Relaxed structures from a DFT study of these cases:
- a 2-atom W cluster on Mo(110)
- a single W adatom on Mo(110)
- a 3-atom W cluster on Mo(110)
- a 4-atom W cluster on Mo(110)
- a 5-atom W cluster on Mo(110)
- a 6-atom W cluster on Mo(110)

They can include metastable forms and reference structures, such as a clean host or a free molecule. Learned potentials proposed many of the starting structures, and made any amorphous part.

A slab (Mo96W5), relaxed in r2SCAN+rVV10 with the first 48 atoms held:
101
Lattice="10.8887 -7.6995 0 7.2591 10.266 0 0 0 25.2" pbc="T T F"
Mo 7.259 -5.133 2
Mo 9.981 -5.133 2
Mo 3.63 -2.566 2
Mo 6.352 -2.566 2
Mo 9.074 -2.566 2
Mo 11.796 -2.566 2
Mo 0 0 2
Mo 2.722 0 2
Mo 5.444 0 2
Mo 8.166 0 2
Mo 10.889 0 2
Mo 13.611 0 2
Mo 1.815 2.566 2
Mo 4.537 2.566 2
Mo 7.259 2.566 2
Mo 9.981 2.566 2
Mo 12.704 2.566 2
Mo 15.426 2.566 2
Mo 3.63 5.133 2
Mo 6.352 5.133 2
Mo 9.074 5.133 2
Mo 11.796 5.133 2
Mo 5.444 7.7 2
Mo 8.166 7.7 2
Mo 9.074 -6.416 4.223
Mo 5.444 -3.85 4.223
Mo 8.166 -3.85 4.223
Mo 10.889 -3.85 4.223
Mo 1.815 -1.283 4.223
Mo 4.537 -1.283 4.223
Mo 7.259 -1.283 4.223
Mo 9.981 -1.283 4.223
Mo 12.704 -1.283 4.223
Mo 0.907 1.283 4.223
Mo 3.63 1.283 4.223
Mo 6.352 1.283 4.223
Mo 9.074 1.283 4.223
Mo 11.796 1.283 4.223
Mo 14.518 1.283 4.223
Mo 2.722 3.85 4.223
Mo 5.444 3.85 4.223
Mo 8.166 3.85 4.223
Mo 10.889 3.85 4.223
Mo 13.611 3.85 4.223
Mo 4.537 6.416 4.223
Mo 7.259 6.416 4.223
Mo 9.981 6.416 4.223
Mo 6.352 8.983 4.223
Mo 6.328 -2.599 6.44
Mo 9.078 -2.573 6.448
Mo 5.429 -0.02 6.415
Mo 8.173 -0.004 6.441
Mo 10.903 0.027 6.433
Mo 16.334 0.006 6.448
Mo 7.271 2.58 6.417
Mo 9.994 2.592 6.444
Mo 15.43 2.563 6.446
Mo 6.361 5.146 6.444
Mo 14.514 5.109 6.431
Mo 10.885 -7.695 6.451
Mo 9.977 -5.14 6.455
Mo 12.693 -5.133 6.471
Mo 11.804 -2.56 6.47
Mo 2.707 -0.015 6.452
Mo 13.617 -0.002 6.452
Mo 4.53 2.571 6.457
Mo 12.713 2.565 6.458
Mo 3.634 5.139 6.46
Mo 11.797 5.126 6.47
Mo 9.083 5.155 6.453
Mo 8.154 7.708 6.463
Mo 10.872 7.683 6.45
Mo 9.09 -6.415 8.593
Mo 11.792 -6.385 8.615
Mo 8.167 -3.823 8.64
Mo 13.573 -3.822 8.649
Mo 1.798 -1.253 8.592
Mo 4.529 -1.27 8.621
Mo 12.729 -1.306 8.631
Mo 15.415 -1.285 8.589
Mo 6.357 1.273 8.603
Mo 11.81 1.271 8.576
Mo 14.528 1.292 8.588
Mo 17.233 1.293 8.584
Mo 10.885 3.814 8.585
Mo 13.651 3.847 8.57
Mo 8.16 3.851 8.611
Mo 7.23 6.411 8.587
Mo 9.966 6.422 8.558
Mo 12.687 6.404 8.589
Mo 10.908 -3.855 8.713
Mo 7.235 -1.322 8.692
Mo 10.04 -1.288 8.672
Mo 3.617 1.3 8.71
Mo 9.092 1.267 8.671
Mo 5.431 3.859 8.703
W 9.088 -2.531 10.518
W 8.118 -0.028 10.646
W 5.506 0.062 10.639
W 7.207 2.485 10.625
W 4.679 2.477 10.69

A slab (Mo96W5, net moment 0.4 μB), relaxed in r2SCAN+rVV10 with the first 48 atoms held:
101
Lattice="10.8887 -7.6995 0 7.2591 10.266 0 0 0 25.2" pbc="T T F"
Mo 7.259 -5.133 2
Mo 9.981 -5.133 2
Mo 3.63 -2.566 2
Mo 6.352 -2.566 2
Mo 9.074 -2.566 2
Mo 11.796 -2.566 2
Mo 0 0 2
Mo 2.722 0 2
Mo 5.444 0 2
Mo 8.166 0 2
Mo 10.889 0 2
Mo 13.611 0 2
Mo 1.815 2.566 2
Mo 4.537 2.566 2
Mo 7.259 2.566 2
Mo 9.981 2.566 2
Mo 12.704 2.566 2
Mo 15.426 2.566 2
Mo 3.63 5.133 2
Mo 6.352 5.133 2
Mo 9.074 5.133 2
Mo 11.796 5.133 2
Mo 5.444 7.7 2
Mo 8.166 7.7 2
Mo 9.074 -6.416 4.223
Mo 5.444 -3.85 4.223
Mo 8.166 -3.85 4.223
Mo 10.889 -3.85 4.223
Mo 1.815 -1.283 4.223
Mo 4.537 -1.283 4.223
Mo 7.259 -1.283 4.223
Mo 9.981 -1.283 4.223
Mo 12.704 -1.283 4.223
Mo 0.907 1.283 4.223
Mo 3.63 1.283 4.223
Mo 6.352 1.283 4.223
Mo 9.074 1.283 4.223
Mo 11.796 1.283 4.223
Mo 14.518 1.283 4.223
Mo 2.722 3.85 4.223
Mo 5.444 3.85 4.223
Mo 8.166 3.85 4.223
Mo 10.889 3.85 4.223
Mo 13.611 3.85 4.223
Mo 4.537 6.416 4.223
Mo 7.259 6.416 4.223
Mo 9.981 6.416 4.223
Mo 6.352 8.983 4.223
Mo 9.966 -5.122 6.44
Mo 11.805 -2.539 6.427
Mo 15.402 2.548 6.428
Mo 1.835 2.593 6.411
Mo 4.559 2.578 6.44
Mo 9.981 2.567 6.447
Mo 8.163 7.675 6.44
Mo 7.241 10.238 6.411
Mo 6.353 -2.568 6.474
Mo 9.091 -2.554 6.453
Mo 2.73 -0.005 6.451
Mo 5.447 0.005 6.466
Mo 8.163 -0.004 6.456
Mo 10.885 0.007 6.452
Mo 13.601 0.007 6.463
Mo 7.266 2.563 6.454
Mo 12.696 2.567 6.452
Mo 3.642 5.146 6.454
Mo 6.364 5.124 6.465
Mo 9.079 5.128 6.454
Mo 11.799 5.138 6.455
Mo 14.512 5.113 6.453
Mo 5.437 7.684 6.454
Mo 10.885 7.695 6.466
Mo 11.773 -6.4 8.546
Mo 5.443 -3.832 8.627
Mo 7.242 -1.288 8.627
Mo 9.958 -1.301 8.619
Mo 12.671 -1.265 8.59
Mo 15.423 -1.281 8.56
Mo 6.356 1.26 8.605
Mo 9.077 1.278 8.581
Mo 11.779 1.295 8.593
Mo 14.491 1.307 8.59
Mo 5.467 3.818 8.595
Mo 8.179 3.841 8.593
Mo 10.895 3.849 8.581
Mo 2.762 3.898 8.566
Mo 13.62 3.878 8.619
Mo 7.296 6.406 8.595
Mo 10.005 6.42 8.605
Mo 6.32 8.929 8.566
Mo 8.131 -3.825 8.651
Mo 10.898 -3.817 8.688
Mo 1.825 -1.282 8.722
Mo 4.534 -1.281 8.675
Mo 3.632 1.274 8.722
Mo 16.305 3.83 8.688
W 10.87 -7.552 10.591
W 12.558 -5.165 10.591
W 9.684 -4.922 10.681
W 2.615 0.076 10.678
W 11.148 -5.958 12.383

A slab (Mo96W5), relaxed in r2SCAN+rVV10 with the first 48 atoms held:
101
Lattice="10.8887 -7.6995 0 7.2591 10.266 0 0 0 25.2" pbc="T T F"
Mo 7.259 -5.133 2
Mo 9.981 -5.133 2
Mo 3.63 -2.566 2
Mo 6.352 -2.566 2
Mo 9.074 -2.566 2
Mo 11.796 -2.566 2
Mo 0 0 2
Mo 2.722 0 2
Mo 5.444 0 2
Mo 8.166 0 2
Mo 10.889 0 2
Mo 13.611 0 2
Mo 1.815 2.566 2
Mo 4.537 2.566 2
Mo 7.259 2.566 2
Mo 9.981 2.566 2
Mo 12.704 2.566 2
Mo 15.426 2.566 2
Mo 3.63 5.133 2
Mo 6.352 5.133 2
Mo 9.074 5.133 2
Mo 11.796 5.133 2
Mo 5.444 7.7 2
Mo 8.166 7.7 2
Mo 9.074 -6.416 4.223
Mo 5.444 -3.85 4.223
Mo 8.166 -3.85 4.223
Mo 10.889 -3.85 4.223
Mo 1.815 -1.283 4.223
Mo 4.537 -1.283 4.223
Mo 7.259 -1.283 4.223
Mo 9.981 -1.283 4.223
Mo 12.704 -1.283 4.223
Mo 0.907 1.283 4.223
Mo 3.63 1.283 4.223
Mo 6.352 1.283 4.223
Mo 9.074 1.283 4.223
Mo 11.796 1.283 4.223
Mo 14.518 1.283 4.223
Mo 2.722 3.85 4.223
Mo 5.444 3.85 4.223
Mo 8.166 3.85 4.223
Mo 10.889 3.85 4.223
Mo 13.611 3.85 4.223
Mo 4.537 6.416 4.223
Mo 7.259 6.416 4.223
Mo 9.981 6.416 4.223
Mo 6.352 8.983 4.223
Mo 7.262 -5.129 6.449
Mo 12.692 -5.125 6.443
Mo 14.519 -2.548 6.444
Mo 2.71 -0.017 6.421
Mo 5.456 -0.008 6.445
Mo 10.886 -0.004 6.448
Mo 4.549 2.583 6.421
Mo 7.276 2.574 6.443
Mo 12.704 2.566 6.446
Mo 18.131 2.56 6.444
Mo 10.887 7.681 6.443
Mo 9.972 -5.138 6.456
Mo 6.349 -2.577 6.456
Mo 9.074 -2.566 6.46
Mo 11.798 -2.556 6.456
Mo 8.176 0.006 6.456
Mo 13.609 0.005 6.452
Mo 16.323 0.008 6.466
Mo 9.987 2.567 6.452
Mo 15.42 2.566 6.452
Mo 6.358 5.143 6.45
Mo 9.084 5.126 6.466
Mo 11.798 5.128 6.452
Mo 8.159 7.69 6.45
Mo 9.064 -6.396 8.605
Mo 5.467 -3.852 8.605
Mo 8.177 -3.836 8.605
Mo 9.971 -1.298 8.604
Mo 12.68 -1.281 8.604
Mo 15.395 -1.274 8.598
Mo 3.629 1.283 8.573
Mo 9.084 1.262 8.605
Mo 11.795 1.282 8.575
Mo 14.509 1.289 8.597
Mo 17.222 1.309 8.598
Mo 8.185 3.823 8.597
Mo 10.897 3.843 8.596
Mo 13.611 3.85 8.575
Mo 5.472 3.888 8.57
Mo 7.259 6.416 8.566
Mo 10.012 6.407 8.598
Mo 9.047 8.944 8.57
Mo 11.752 -6.416 8.681
Mo 10.888 -3.849 8.667
Mo 13.596 -3.808 8.681
Mo 4.551 -1.325 8.681
Mo 7.26 -1.285 8.667
Mo 6.395 1.283 8.681
W 2.763 0.056 10.664
W 5.355 0.063 10.688
W 1.903 2.504 10.687
W 4.497 2.509 10.664
W 3.626 1.286 12.556

A slab (Mo96W5), relaxed in RPBE with the first 48 atoms held:
101
Lattice="10.9981 -7.7769 0 7.3321 10.3691 0 0 0 25.4533" pbc="T T F"
Mo 7.332 -5.185 2.02
Mo 10.081 -5.185 2.02
Mo 3.667 -2.592 2.02
Mo 6.416 -2.592 2.02
Mo 9.165 -2.592 2.02
Mo 11.915 -2.592 2.02
Mo 0 0 2.02
Mo 2.749 0 2.02
Mo 5.499 0 2.02
Mo 8.248 0 2.02
Mo 10.998 0 2.02
Mo 13.748 0 2.02
Mo 1.833 2.592 2.02
Mo 4.583 2.592 2.02
Mo 7.332 2.592 2.02
Mo 10.081 2.592 2.02
Mo 12.832 2.592 2.02
Mo 15.581 2.592 2.02
Mo 3.667 5.185 2.02
Mo 6.416 5.185 2.02
Mo 9.165 5.185 2.02
Mo 11.915 5.185 2.02
Mo 5.499 7.777 2.02
Mo 8.248 7.777 2.02
Mo 9.165 -6.481 4.265
Mo 5.499 -3.889 4.265
Mo 8.248 -3.889 4.265
Mo 10.998 -3.889 4.265
Mo 1.833 -1.296 4.265
Mo 4.583 -1.296 4.265
Mo 7.332 -1.296 4.265
Mo 10.081 -1.296 4.265
Mo 12.832 -1.296 4.265
Mo 0.916 1.296 4.265
Mo 3.667 1.296 4.265
Mo 6.416 1.296 4.265
Mo 9.165 1.296 4.265
Mo 11.915 1.296 4.265
Mo 14.664 1.296 4.265
Mo 2.749 3.889 4.265
Mo 5.499 3.889 4.265
Mo 8.248 3.889 4.265
Mo 10.998 3.889 4.265
Mo 13.748 3.889 4.265
Mo 4.583 6.48 4.265
Mo 7.332 6.48 4.265
Mo 10.081 6.48 4.265
Mo 6.416 9.073 4.265
Mo 7.333 -5.181 6.526
Mo 10.076 -5.19 6.517
Mo 3.671 -2.594 6.521
Mo 6.422 -2.583 6.532
Mo 9.17 -2.6 6.523
Mo 11.922 -2.579 6.518
Mo 14.664 -2.568 6.517
Mo 2.763 0.018 6.474
Mo 5.506 0.023 6.514
Mo 8.255 -0.002 6.516
Mo 10.996 -0.003 6.509
Mo 13.742 0.006 6.519
Mo 1.847 2.614 6.487
Mo 4.595 2.624 6.516
Mo 7.341 2.584 6.527
Mo 10.083 2.588 6.515
Mo 12.83 2.594 6.511
Mo 15.569 2.586 6.528
Mo 6.407 5.165 6.521
Mo 9.156 5.166 6.511
Mo 11.914 5.184 6.524
Mo 5.483 7.755 6.528
Mo 8.233 7.757 6.484
Mo 7.314 10.335 6.459
Mo 15.562 -1.284 8.649
Mo 5.521 3.889 8.646
Mo 11.86 -6.502 8.677
Mo 5.541 -3.916 8.72
Mo 8.256 -3.89 8.701
Mo 1.836 -1.293 8.683
Mo 7.337 -1.308 8.683
Mo 10.075 -1.298 8.67
Mo 12.798 -1.297 8.682
Mo 6.433 1.26 8.662
Mo 9.19 1.291 8.671
Mo 11.899 1.294 8.659
Mo 14.65 1.319 8.686
Mo 2.742 3.879 8.732
Mo 8.289 3.892 8.668
Mo 11.023 3.9 8.675
Mo 13.742 3.888 8.689
Mo 16.443 3.905 8.722
Mo 7.352 6.491 8.695
Mo 11.014 -3.863 8.763
Mo 4.591 -1.302 8.783
Mo 3.678 1.341 8.751
Mo 17.362 1.295 8.758
Mo 10.112 6.466 8.781
W 12.635 -5.251 10.631
W 8.301 7.857 10.742
W 3.547 -2.506 10.766
W 0.15 -0.047 10.785
W 2.668 0.026 10.769

A slab (Mo96W5), relaxed in PBEsol with the first 48 atoms held:
101
Lattice="10.8412 -7.6659 0 7.2275 10.2212 0 0 0 25.0901" pbc="T T F"
Mo 7.227 -5.111 1.991
Mo 9.938 -5.111 1.991
Mo 3.614 -2.555 1.991
Mo 6.324 -2.555 1.991
Mo 9.034 -2.555 1.991
Mo 11.745 -2.555 1.991
Mo 0 0 1.991
Mo 2.71 0 1.991
Mo 5.42 0 1.991
Mo 8.13 0 1.991
Mo 10.841 0 1.991
Mo 13.552 0 1.991
Mo 1.807 2.555 1.991
Mo 4.517 2.555 1.991
Mo 7.227 2.555 1.991
Mo 9.937 2.555 1.991
Mo 12.649 2.555 1.991
Mo 15.359 2.555 1.991
Mo 3.614 5.111 1.991
Mo 6.324 5.111 1.991
Mo 9.035 5.111 1.991
Mo 11.745 5.111 1.991
Mo 5.42 7.666 1.991
Mo 8.13 7.666 1.991
Mo 9.034 -6.388 4.205
Mo 5.42 -3.833 4.205
Mo 8.13 -3.833 4.205
Mo 10.841 -3.833 4.205
Mo 1.807 -1.277 4.205
Mo 4.517 -1.277 4.205
Mo 7.227 -1.278 4.205
Mo 9.938 -1.278 4.205
Mo 12.649 -1.277 4.205
Mo 0.903 1.277 4.205
Mo 3.614 1.277 4.205
Mo 6.324 1.277 4.205
Mo 9.034 1.277 4.205
Mo 11.745 1.277 4.205
Mo 14.455 1.277 4.205
Mo 2.71 3.833 4.205
Mo 5.42 3.833 4.205
Mo 8.13 3.833 4.205
Mo 10.841 3.833 4.205
Mo 13.552 3.833 4.205
Mo 4.517 6.388 4.205
Mo 7.227 6.388 4.205
Mo 9.938 6.388 4.205
Mo 6.324 8.944 4.205
Mo 7.228 -5.107 6.432
Mo 9.931 -5.116 6.422
Mo 3.619 -2.557 6.427
Mo 9.039 -2.564 6.426
Mo 6.33 -2.547 6.436
Mo 11.75 -2.543 6.422
Mo 14.454 -2.534 6.421
Mo 2.725 0.018 6.379
Mo 5.425 0.02 6.419
Mo 8.136 -0.003 6.42
Mo 10.839 -0.003 6.412
Mo 13.546 0.005 6.423
Mo 7.236 2.548 6.43
Mo 1.821 2.576 6.392
Mo 4.529 2.585 6.421
Mo 9.94 2.552 6.418
Mo 12.648 2.558 6.415
Mo 15.348 2.55 6.432
Mo 6.317 5.093 6.425
Mo 9.028 5.097 6.415
Mo 11.745 5.111 6.428
Mo 5.405 7.646 6.431
Mo 8.116 7.647 6.388
Mo 7.209 10.188 6.365
Mo 11.692 -6.408 8.541
Mo 9.935 -1.278 8.548
Mo 15.338 -1.268 8.528
Mo 6.345 1.247 8.542
Mo 9.057 1.272 8.548
Mo 11.73 1.276 8.535
Mo 5.446 3.834 8.527
Mo 8.17 3.834 8.545
Mo 5.46 -3.86 8.597
Mo 8.137 -3.833 8.579
Mo 10.855 -3.808 8.638
Mo 13.548 -3.835 8.608
Mo 1.81 -1.274 8.551
Mo 7.235 -1.287 8.561
Mo 12.617 -1.277 8.56
Mo 3.632 1.328 8.629
Mo 14.438 1.297 8.565
Mo 17.108 1.271 8.631
Mo 10.863 3.841 8.554
Mo 13.543 3.831 8.568
Mo 16.207 3.85 8.603
Mo 7.244 6.394 8.574
Mo 4.531 -1.277 8.653
Mo 9.964 6.367 8.653
W 12.465 -5.178 10.476
W 3.493 -2.466 10.606
W 0.141 -0.044 10.62
W 2.634 0.029 10.617
W 8.175 7.744 10.586

A slab (Mo96W5), relaxed in RPBE with the first 48 atoms held:
101
Lattice="10.9981 -7.7769 0 7.3321 10.3691 0 0 0 25.4533" pbc="T T F"
Mo 7.332 -5.185 2.02
Mo 10.081 -5.185 2.02
Mo 3.667 -2.592 2.02
Mo 6.416 -2.592 2.02
Mo 9.165 -2.592 2.02
Mo 11.915 -2.592 2.02
Mo 0 0 2.02
Mo 2.749 0 2.02
Mo 5.499 0 2.02
Mo 8.248 0 2.02
Mo 10.998 0 2.02
Mo 13.748 0 2.02
Mo 1.833 2.592 2.02
Mo 4.583 2.592 2.02
Mo 7.332 2.592 2.02
Mo 10.081 2.592 2.02
Mo 12.832 2.592 2.02
Mo 15.581 2.592 2.02
Mo 3.667 5.185 2.02
Mo 6.416 5.185 2.02
Mo 9.165 5.185 2.02
Mo 11.915 5.185 2.02
Mo 5.499 7.777 2.02
Mo 8.248 7.777 2.02
Mo 9.165 -6.481 4.265
Mo 5.499 -3.889 4.265
Mo 8.248 -3.889 4.265
Mo 10.998 -3.889 4.265
Mo 1.833 -1.296 4.265
Mo 4.583 -1.296 4.265
Mo 7.332 -1.296 4.265
Mo 10.081 -1.296 4.265
Mo 12.832 -1.296 4.265
Mo 0.916 1.296 4.265
Mo 3.667 1.296 4.265
Mo 6.416 1.296 4.265
Mo 9.165 1.296 4.265
Mo 11.915 1.296 4.265
Mo 14.664 1.296 4.265
Mo 2.749 3.889 4.265
Mo 5.499 3.889 4.265
Mo 8.248 3.889 4.265
Mo 10.998 3.889 4.265
Mo 13.748 3.889 4.265
Mo 4.583 6.48 4.265
Mo 7.332 6.48 4.265
Mo 10.081 6.48 4.265
Mo 6.416 9.073 4.265
Mo 10.071 -5.177 6.51
Mo 6.416 -2.593 6.54
Mo 9.185 -2.584 6.52
Mo 11.926 -2.566 6.491
Mo 2.755 -0.004 6.518
Mo 5.497 0.007 6.533
Mo 8.243 -0.006 6.521
Mo 10.993 0.006 6.518
Mo 13.737 0.008 6.526
Mo 1.854 2.622 6.474
Mo 4.604 2.606 6.502
Mo 7.339 2.587 6.519
Mo 10.082 2.592 6.511
Mo 12.824 2.595 6.517
Mo 15.56 2.573 6.491
Mo 3.679 5.199 6.517
Mo 6.428 5.175 6.528
Mo 9.172 5.18 6.519
Mo 11.919 5.192 6.521
Mo 14.663 5.163 6.52
Mo 5.49 7.76 6.517
Mo 8.242 7.752 6.502
Mo 10.991 7.776 6.533
Mo 7.311 10.339 6.474
Mo 11.897 -6.468 8.629
Mo 15.578 -1.295 8.632
Mo 5.496 -3.871 8.702
Mo 8.216 -3.865 8.731
Mo 7.315 -1.299 8.702
Mo 10.06 -1.313 8.695
Mo 12.799 -1.279 8.662
Mo 6.417 1.276 8.682
Mo 9.17 1.293 8.659
Mo 11.898 1.308 8.672
Mo 14.637 1.321 8.662
Mo 2.789 3.935 8.654
Mo 5.521 3.856 8.667
Mo 8.262 3.879 8.668
Mo 11.003 3.885 8.659
Mo 13.756 3.914 8.695
Mo 7.37 6.471 8.667
Mo 10.101 6.487 8.682
Mo 6.385 9.02 8.654
Mo 11.008 -3.86 8.784
Mo 1.841 -1.295 8.813
Mo 4.576 -1.292 8.754
Mo 3.668 1.288 8.813
Mo 16.473 3.87 8.784
W 10.974 -7.614 10.703
W 12.67 -5.216 10.702
W 9.759 -4.956 10.803
W 2.637 0.08 10.788
W 11.231 -5.998 12.522

A slab (Mo96W5), relaxed in PBEsol with the first 48 atoms held:
101
Lattice="10.8412 -7.6659 0 7.2275 10.2212 0 0 0 25.0901" pbc="T T F"
Mo 7.227 -5.111 1.991
Mo 9.938 -5.111 1.991
Mo 3.614 -2.555 1.991
Mo 6.324 -2.555 1.991
Mo 9.034 -2.555 1.991
Mo 11.745 -2.555 1.991
Mo 0 0 1.991
Mo 2.71 0 1.991
Mo 5.42 0 1.991
Mo 8.13 0 1.991
Mo 10.841 0 1.991
Mo 13.552 0 1.991
Mo 1.807 2.555 1.991
Mo 4.517 2.555 1.991
Mo 7.227 2.555 1.991
Mo 9.937 2.555 1.991
Mo 12.649 2.555 1.991
Mo 15.359 2.555 1.991
Mo 3.614 5.111 1.991
Mo 6.324 5.111 1.991
Mo 9.035 5.111 1.991
Mo 11.745 5.111 1.991
Mo 5.42 7.666 1.991
Mo 8.13 7.666 1.991
Mo 9.034 -6.388 4.205
Mo 5.42 -3.833 4.205
Mo 8.13 -3.833 4.205
Mo 10.841 -3.833 4.205
Mo 1.807 -1.277 4.205
Mo 4.517 -1.277 4.205
Mo 7.227 -1.278 4.205
Mo 9.938 -1.278 4.205
Mo 12.649 -1.277 4.205
Mo 0.903 1.277 4.205
Mo 3.614 1.277 4.205
Mo 6.324 1.277 4.205
Mo 9.034 1.277 4.205
Mo 11.745 1.277 4.205
Mo 14.455 1.277 4.205
Mo 2.71 3.833 4.205
Mo 5.42 3.833 4.205
Mo 8.13 3.833 4.205
Mo 10.841 3.833 4.205
Mo 13.552 3.833 4.205
Mo 4.517 6.388 4.205
Mo 7.227 6.388 4.205
Mo 9.938 6.388 4.205
Mo 6.324 8.944 4.205
Mo 9.925 -5.101 6.411
Mo 6.324 -2.555 6.442
Mo 9.05 -2.546 6.422
Mo 11.752 -2.532 6.398
Mo 2.718 -0.005 6.423
Mo 5.422 0.004 6.434
Mo 8.125 -0.007 6.424
Mo 10.835 0.005 6.422
Mo 13.542 0.007 6.431
Mo 15.339 2.54 6.398
Mo 1.827 2.582 6.378
Mo 4.537 2.564 6.41
Mo 7.234 2.55 6.422
Mo 9.938 2.555 6.415
Mo 12.641 2.559 6.422
Mo 3.625 5.122 6.423
Mo 6.336 5.102 6.432
Mo 9.041 5.106 6.422
Mo 11.749 5.118 6.424
Mo 14.452 5.093 6.422
Mo 8.129 7.644 6.41
Mo 5.414 7.651 6.423
Mo 10.838 7.664 6.434
Mo 7.209 10.194 6.378
Mo 11.729 -6.377 8.488
Mo 12.617 -1.257 8.543
Mo 15.357 -1.277 8.516
Mo 9.04 1.275 8.537
Mo 14.425 1.3 8.543
Mo 5.446 3.804 8.548
Mo 8.141 3.826 8.546
Mo 10.845 3.828 8.537
Mo 2.751 3.88 8.528
Mo 7.264 6.374 8.548
Mo 6.293 8.889 8.527
Mo 5.413 -3.817 8.58
Mo 8.094 -3.807 8.601
Mo 10.851 -3.798 8.648
Mo 4.51 -1.273 8.63
Mo 7.21 -1.276 8.58
Mo 9.916 -1.29 8.573
Mo 6.332 1.258 8.56
Mo 11.73 1.288 8.55
Mo 16.232 3.812 8.648
Mo 13.555 3.858 8.573
Mo 9.959 6.388 8.56
Mo 3.624 1.273 8.678
Mo 9.042 8.936 8.678
W 10.806 -7.508 10.532
W 12.487 -5.13 10.532
W 9.602 -4.873 10.64
W 2.594 0.082 10.623
W 11.064 -5.907 12.316

A slab (Mo96W6), relaxed in r2SCAN+rVV10 with the first 48 atoms held:
102
Lattice="10.8887 -7.6995 0 7.2591 10.266 0 0 0 25.2" pbc="T T F"
Mo 7.259 -5.133 2
Mo 9.981 -5.133 2
Mo 3.63 -2.566 2
Mo 6.352 -2.566 2
Mo 9.074 -2.566 2
Mo 11.796 -2.566 2
Mo 0 0 2
Mo 2.722 0 2
Mo 5.444 0 2
Mo 8.166 0 2
Mo 10.889 0 2
Mo 13.611 0 2
Mo 1.815 2.566 2
Mo 4.537 2.566 2
Mo 7.259 2.566 2
Mo 9.981 2.566 2
Mo 12.704 2.566 2
Mo 15.426 2.566 2
Mo 3.63 5.133 2
Mo 6.352 5.133 2
Mo 9.074 5.133 2
Mo 11.796 5.133 2
Mo 5.444 7.7 2
Mo 8.166 7.7 2
Mo 9.074 -6.416 4.223
Mo 5.444 -3.85 4.223
Mo 8.166 -3.85 4.223
Mo 10.889 -3.85 4.223
Mo 1.815 -1.283 4.223
Mo 4.537 -1.283 4.223
Mo 7.259 -1.283 4.223
Mo 9.981 -1.283 4.223
Mo 12.704 -1.283 4.223
Mo 0.907 1.283 4.223
Mo 3.63 1.283 4.223
Mo 6.352 1.283 4.223
Mo 9.074 1.283 4.223
Mo 11.796 1.283 4.223
Mo 14.518 1.283 4.223
Mo 2.722 3.85 4.223
Mo 5.444 3.85 4.223
Mo 8.166 3.85 4.223
Mo 10.889 3.85 4.223
Mo 13.611 3.85 4.223
Mo 4.537 6.416 4.223
Mo 7.259 6.416 4.223
Mo 9.981 6.416 4.223
Mo 6.352 8.983 4.223
Mo 10.901 -7.677 6.414
Mo 9.995 -5.116 6.448
Mo 9.072 -2.563 6.447
Mo 2.735 0.024 6.418
Mo 5.46 0.016 6.441
Mo 8.172 0 6.446
Mo 10.883 0 6.445
Mo 13.595 -0.016 6.441
Mo 9.983 2.563 6.447
Mo 9.06 5.116 6.448
Mo 5.432 7.676 6.418
Mo 8.154 7.676 6.414
Mo 7.265 -5.128 6.467
Mo 3.635 -2.567 6.456
Mo 6.356 -2.564 6.454
Mo 11.785 -2.562 6.463
Mo 14.499 -2.58 6.455
Mo 1.836 2.587 6.457
Mo 4.556 2.58 6.455
Mo 7.27 2.562 6.463
Mo 12.699 2.564 6.455
Mo 15.42 2.567 6.456
Mo 6.33 5.112 6.458
Mo 11.79 5.127 6.467
Mo 8.155 -3.856 8.613
Mo 10.849 -3.842 8.596
Mo 13.598 -3.837 8.57
Mo 1.809 -1.279 8.607
Mo 7.262 -1.308 8.588
Mo 9.979 -1.267 8.588
Mo 15.412 -1.272 8.621
Mo 12.686 -1.249 8.59
Mo 6.369 1.249 8.59
Mo 3.643 1.272 8.621
Mo 9.076 1.266 8.588
Mo 11.793 1.308 8.588
Mo 5.457 3.837 8.57
Mo 8.206 3.842 8.596
Mo 10.9 3.856 8.613
Mo 6.358 8.978 8.607
Mo 11.795 -6.365 8.665
Mo 5.486 -3.877 8.651
Mo 4.571 -1.297 8.692
Mo 14.484 1.297 8.692
Mo 16.317 3.847 8.711
Mo 13.569 3.877 8.652
Mo 7.26 6.365 8.665
Mo 9.998 6.419 8.711
W 2.68 -0.068 10.617
W 16.375 0.068 10.617
W 3.544 -2.465 10.658
W 15.512 2.465 10.658
W 8.149 7.784 10.672
W 7.276 10.182 10.672
